Relaxed surfaces of Cu3Sn (Pmmn)

Miller indices refer to the conventional cell with roughly a = 4.3 Å, b = 5.4 Å, c = 4.8 Å. A slab's termination, or an adsorbate's site, needn't be the most stable one. Unless it was free, the lattice is the bulk crystal's, which may come from another functional.

A (001) slab (12 Cu and 4 Sn atoms), relaxed in r2SCAN:
16
Lattice="4.281 0 0 0 5.4682 0 0 0 22.3511" pbc="T T F"
Sn 1.07 1.367 7.115
Cu 1.07 4.101 7.578
Cu 3.211 0.017 8.04
Cu 3.211 2.717 8.04
Cu 1.07 0.079 9.597
Cu 1.07 2.655 9.597
Cu 3.211 1.367 10.268
Sn 3.211 4.101 10.327
Sn 1.07 1.367 12.024
Cu 1.07 4.101 12.084
Cu 3.211 2.813 12.754
Cu 3.211 5.389 12.754
Cu 1.07 2.752 14.311
Cu 1.07 5.451 14.311
Cu 3.211 1.367 14.773
Sn 3.211 4.101 15.236

A (001) slab with O added as an adsorbate (24 Cu, 1 O and 8 Sn atoms), relaxed in r2SCAN with the first 16 atoms held:
33
Lattice="4.281 5.4682 0 -4.281 5.4682 0 0 0 22.3511" pbc="T T F"
Sn 1.07 1.367 5.865
Sn 1.07 6.835 5.865
Cu -3.211 4.101 6.328
Cu 1.07 4.101 6.328
Cu -1.07 2.717 6.79
Cu -1.07 5.486 6.79
Cu 3.211 5.486 6.79
Cu -1.07 8.185 6.79
Cu 1.07 2.655 8.347
Cu -3.211 5.547 8.347
Cu 1.07 5.547 8.347
Cu 1.07 8.124 8.347
Cu -1.07 1.367 9.018
Cu -1.07 6.835 9.018
Sn -1.07 4.101 9.077
Sn 3.211 4.101 9.077
Sn 1.07 1.367 10.745
Sn 1.07 6.835 10.748
Cu 1.07 4.113 10.822
Cu 1.07 9.557 10.822
Cu -1.083 2.797 11.532
Cu -1.058 5.406 11.532
Cu 3.198 5.406 11.532
Cu -1.058 8.265 11.532
Cu 1.07 2.969 12.992
Cu -3.211 5.234 12.992
Cu 1.07 5.556 13.138
Cu 1.07 8.115 13.138
Cu -0.91 1.367 13.649
Cu -1.231 6.835 13.649
Sn -1.07 4.101 14.029
Sn 3.211 4.101 14.029
O 1.07 1.367 14.114

A (001) slab with O added as an adsorbate (24 Cu, 1 O and 8 Sn atoms), relaxed in r2SCAN with the first 16 atoms held:
33
Lattice="4.281 5.4682 0 -4.281 5.4682 0 0 0 22.3511" pbc="T T F"
Sn 1.07 1.367 5.865
Sn 1.07 6.835 5.865
Cu -3.211 4.101 6.328
Cu 1.07 4.101 6.328
Cu -1.07 2.717 6.79
Cu -1.07 5.486 6.79
Cu 3.211 5.486 6.79
Cu -1.07 8.185 6.79
Cu 1.07 2.655 8.347
Cu -3.211 5.547 8.347
Cu 1.07 5.547 8.347
Cu 1.07 8.124 8.347
Cu -1.07 1.367 9.018
Cu -1.07 6.835 9.018
Sn -1.07 4.101 9.077
Sn 3.211 4.101 9.077
Cu 1.059 4.107 10.766
Sn -3.206 6.829 10.768
Sn 1.063 6.83 10.771
Cu -3.216 4.12 10.855
Cu -1.077 2.79 11.513
Cu -1.082 5.374 11.53
Cu -1.065 8.29 11.479
Cu 3.21 5.394 11.559
Cu 1.047 2.824 12.976
Cu 1.126 5.385 13.037
Cu 1.11 8.232 13.039
Cu -3.131 5.541 13.109
Cu -0.914 6.8 13.513
Cu -1.097 1.482 13.628
Sn -1.039 4.126 14.039
Sn -1.122 9.38 14.059
O 4.146 5.603 14.596
